Relaxed structures: P63/mcm Y5Si3(10-10) on Pm-3m YAg(110)

1 cell of Y5Si3(10-10) on 3 of YAg(110), with [0001] along [1-11]; the film is strained by +4.8% and −2.0% in the plane and −0.7% along its normal. The learned potential PET-MAD placed the film on the substrate, for up to three pairs of terminations. DFT then relaxed up to 6 Å on each side of the interface, with the rest of the substrate held and the rest of the film rigid, and the same atoms of each slab alone.

The interface (15 Ag, 12 Si and 35 Y atoms), relaxed in r2SCAN+rVV10:
62
Lattice="3.61 5.1053 0 -7.22 5.1053 0 0 0 38.4" pbc="T T F"
Y -3.609 5.102 6.683
Y 0.001 5.102 6.683
Y -3.609 10.208 6.683
Ag -1.806 2.549 6.9
Ag -5.416 7.654 6.9
Ag -1.806 7.654 6.9
Ag -5.414 5.102 9.156
Ag -1.804 5.102 9.156
Ag 1.806 5.102 9.156
Y -0.001 2.548 9.264
Y -3.611 7.653 9.264
Y -0.001 7.653 9.264
Y 0 0 11.796
Ag -1.805 2.553 11.796
Ag 1.805 2.553 11.796
Y -3.61 5.105 11.796
Y 0 5.105 11.796
Ag -1.805 7.658 11.796
Y -3.612 7.658 14.231
Y -0.1 2.476 14.356
Y -3.511 2.631 14.353
Ag 1.766 4.983 14.362
Ag -1.767 5.231 14.362
Ag -5.417 5.106 14.514
Ag 1.729 2.471 16.496
Ag -1.731 7.739 16.493
Y -0.002 5.106 16.911
Y -3.592 5.326 17.143
Y -3.634 9.99 17.145
Ag -1.81 2.554 17.246
Y 0.809 2.599 19.23
Y -0.82 7.616 19.23
Si -1.748 4.392 19.28
Si 1.739 5.823 19.28
Y -3.649 5.74 20.958
Y -3.582 9.581 20.96
Y -0.006 5.109 21.606
Y -1.81 2.556 21.691
Si 1.322 2.27 22.017
Si -1.33 7.948 22.018
Si -2.318 4.843 23.606
Si 2.305 5.372 23.606
Y -5.421 5.108 24.054
Y -3.614 7.66 24.051
Y -0.029 3.209 24.667
Y 0.02 7.008 24.67
Y -2.677 5.088 26.453
Y 2.667 5.133 26.451
Si -5.335 6.975 26.451
Si -1.892 8.354 26.452
Y -0.019 3.202 28.236
Y 0.007 7.019 28.236
Y -5.412 5.111 28.837
Y -3.615 7.666 28.846
Si -2.282 4.808 29.282
Si 2.281 5.416 29.283
Si 1.338 2.244 30.982
Si -1.34 7.97 30.98
Y -1.813 2.561 31.234
Y 0.002 5.108 31.223
Y -3.57 5.727 31.725
Y -3.639 9.614 31.721

The strained slab of P63/mcm Y5Si3(10-10) alone (12 Si and 20 Y atoms), relaxed in r2SCAN+rVV10:
32
Lattice="3.61 5.1053 0 -7.22 5.1053 0 0 0 25.6" pbc="T T F"
Y 0.464 2.864 6.447
Y -0.484 7.364 6.448
Si -1.817 4.475 6.72
Si 1.794 5.749 6.72
Y -3.602 5.735 8.414
Y -3.641 9.593 8.414
Y -1.814 2.558 9.037
Y -0.013 5.114 9.039
Si 1.319 2.259 9.213
Si -1.339 7.968 9.213
Si -2.325 4.831 10.996
Si 2.301 5.391 10.995
Y -5.427 5.112 11.413
Y -3.619 7.664 11.41
Y -0.035 3.213 12.026
Y 0.014 7.012 12.029
Y -2.683 5.092 13.812
Y 2.661 5.137 13.809
Si -5.341 6.979 13.809
Si -1.898 8.358 13.811
Y -0.025 3.206 15.595
Y 0.001 7.023 15.595
Y -5.418 5.115 16.196
Y -3.62 7.67 16.204
Si -2.288 4.812 16.641
Si 2.275 5.42 16.642
Si 1.332 2.248 18.341
Si -1.346 7.974 18.339
Y -1.819 2.565 18.593
Y -0.004 5.112 18.582
Y -3.576 5.731 19.084
Y -3.645 9.618 19.08

The interface (15 Ag, 12 Si and 35 Y atoms), relaxed in r2SCAN+rVV10:
62
Lattice="3.61 5.1053 0 -7.22 5.1053 0 0 0 38.4" pbc="T T F"
Y -3.609 5.102 6.583
Y 0.001 5.102 6.583
Y -3.609 10.208 6.583
Ag -1.806 2.549 6.799
Ag -5.416 7.654 6.799
Ag -1.806 7.654 6.799
Ag -5.414 5.102 9.056
Ag -1.804 5.102 9.056
Ag 1.806 5.102 9.056
Y -0.001 2.548 9.163
Y -3.611 7.653 9.163
Y -0.001 7.653 9.163
Y 0 0 11.696
Ag -1.805 2.553 11.696
Ag 1.805 2.553 11.696
Y -3.61 5.105 11.696
Y 0 5.105 11.696
Ag -1.805 7.658 11.696
Ag -5.414 5.101 14.12
Ag -1.742 5.144 14.168
Ag 1.744 5.064 14.168
Y -0.017 2.596 14.267
Y 0.019 7.614 14.268
Y -3.609 7.66 14.29
Y 0.008 0.071 16.615
Y -3.615 5.047 16.613
Y -0.002 5.106 16.856
Ag 1.681 2.463 16.999
Ag -1.681 7.763 16.987
Ag -1.81 2.557 17.238
Si -2.214 4.891 19.071
Si 2.213 5.289 19.07
Y -3.603 7.646 19.299
Y -5.412 5.094 19.708
Y -0.018 3.128 19.901
Y 0.028 7.064 19.903
Si -5.283 7.026 21.836
Si -1.927 8.268 21.836
Y -2.592 5.106 21.857
Y 2.602 5.082 21.857
Y -0.025 3.188 23.625
Y 0.034 6.998 23.625
Y -5.409 5.093 24.236
Y -3.607 7.648 24.239
Si -2.296 4.805 24.685
Si 2.308 5.385 24.685
Si 1.314 2.251 26.25
Si -1.304 7.935 26.248
Y -1.803 2.54 26.697
Y 0.005 5.092 26.694
Y -3.635 5.748 27.303
Y -3.58 9.541 27.303
Y 0.946 2.508 29.065
Si -1.766 4.434 29.097
Si 1.774 5.755 29.096
Y -0.945 7.676 29.064
Y -3.677 5.769 31.044
Y -3.547 9.51 31.037
Y -1.802 2.544 31.4
Y 0.006 5.096 31.406
Si 1.168 2.361 31.842
Si -1.153 7.831 31.845

The strained slab of P63/mcm Y5Si3(10-10) alone (12 Si and 20 Y atoms), relaxed in r2SCAN+rVV10:
32
Lattice="3.61 5.1053 0 -7.22 5.1053 0 0 0 25.92" pbc="T T F"
Si -2.478 4.93 6.565
Si 2.493 5.247 6.566
Y -5.408 5.095 7.086
Y -3.596 7.643 7.079
Y -0.058 3.232 7.369
Y 0.084 6.961 7.369
Y -2.611 5.033 9.347
Y 2.632 5.153 9.347
Si -5.351 6.973 9.351
Si -1.847 8.32 9.351
Y -0.012 3.193 11.112
Y 0.032 6.992 11.111
Y -5.403 5.093 11.73
Y -3.601 7.647 11.733
Si -2.29 4.804 12.179
Si 2.314 5.384 12.179
Si 1.32 2.25 13.743
Si -1.298 7.934 13.742
Y -1.797 2.539 14.191
Y 0.011 5.091 14.188
Y -3.629 5.748 14.797
Y -3.575 9.541 14.797
Y 0.952 2.507 16.559
Si -1.76 4.433 16.591
Si 1.78 5.755 16.59
Y -0.939 7.675 16.558
Y -3.671 5.768 18.538
Y -3.541 9.509 18.531
Y -1.796 2.543 18.894
Y 0.012 5.095 18.9
Si 1.174 2.36 19.336
Si -1.147 7.831 19.339

The interface (15 Ag, 12 Si and 35 Y atoms), relaxed in r2SCAN+rVV10:
62
Lattice="3.61 5.1053 0 -7.22 5.1053 0 0 0 38.4" pbc="T T F"
Y -3.609 5.102 6.623
Y 0.001 5.102 6.623
Y -3.609 10.208 6.623
Ag -1.806 2.549 6.839
Ag -5.416 7.654 6.839
Ag -1.806 7.654 6.839
Ag -5.414 5.102 9.096
Ag -1.804 5.102 9.096
Ag 1.806 5.102 9.096
Y -0.001 2.548 9.204
Y -3.611 7.653 9.204
Y -0.001 7.653 9.204
Y 0 0 11.736
Ag -1.805 2.553 11.736
Ag 1.805 2.553 11.736
Y -3.61 5.105 11.736
Y 0 5.105 11.736
Ag -1.805 7.658 11.736
Ag -1.844 5.034 14.202
Ag 1.851 5.165 14.209
Y -0.052 7.687 14.248
Y 0.069 2.515 14.254
Y -3.6 7.657 14.327
Ag -5.408 5.102 14.522
Y -0.009 5.106 16.545
Ag -1.797 2.548 16.569
Ag -5.354 7.403 16.865
Ag -1.841 7.905 16.87
Y -3.453 5.091 17.024
Y 3.454 5.108 17.033
Y 0.049 3.044 19.164
Y 0.031 7.173 19.162
Y -3.565 7.649 19.523
Si -2.247 4.803 19.856
Si 2.312 5.397 19.872
Y -5.393 5.109 19.972
Si 1.391 2.329 21.69
Si -1.311 7.888 21.689
Y -1.761 2.546 22.095
Y 0.032 5.11 22.084
Y -3.536 5.787 22.716
Y -3.613 9.519 22.719
Y 0.975 2.528 24.503
Si -1.683 4.415 24.501
Si 1.76 5.794 24.502
Y -0.901 7.678 24.501
Y -3.597 5.752 26.284
Y -3.551 9.557 26.285
Y -1.765 2.549 26.899
Y 0.036 5.103 26.903
Si 1.334 2.272 27.32
Si -1.254 7.93 27.319
Si -2.234 4.796 29.059
Si 2.32 5.405 29.058
Y -5.371 5.096 29.261
Y -3.572 7.652 29.261
Y 0.047 3.179 29.911
Y 0.035 7.022 29.916
Si -5.39 7.016 31.573
Si -1.759 8.279 31.577
Y 3.169 4.81 31.795
Y -3.085 5.399 31.797

The strained slab of P63/mcm Y5Si3(10-10) alone (12 Si and 20 Y atoms), relaxed in r2SCAN+rVV10:
32
Lattice="3.61 5.1053 0 -7.22 5.1053 0 0 0 25.6" pbc="T T F"
Y 0.129 3.196 6.495
Y 0.023 7.101 6.494
Y -5.446 5.131 6.981
Y -3.518 7.598 6.997
Si -2.223 4.755 7.2
Si 2.278 5.404 7.2
Si 1.373 2.274 8.976
Si -1.258 7.97 8.973
Y -1.726 2.532 9.38
Y 0.017 5.129 9.374
Y -3.603 5.734 9.981
Y -3.557 9.537 9.982
Y 0.977 2.523 11.791
Si -1.681 4.41 11.788
Si 1.762 5.789 11.789
Y -0.899 7.673 11.788
Y -3.594 5.747 13.572
Y -3.549 9.552 13.573
Y -1.763 2.543 14.187
Y 0.039 5.098 14.19
Si 1.337 2.267 14.607
Si -1.252 7.925 14.607
Si -2.231 4.791 16.346
Si 2.323 5.4 16.345
Y -5.368 5.09 16.548
Y -3.569 7.647 16.548
Y 0.049 3.174 17.199
Y 0.038 7.016 17.203
Si -5.387 7.011 18.86
Si -1.756 8.274 18.864
Y 3.172 4.805 19.083
Y -3.082 5.394 19.084
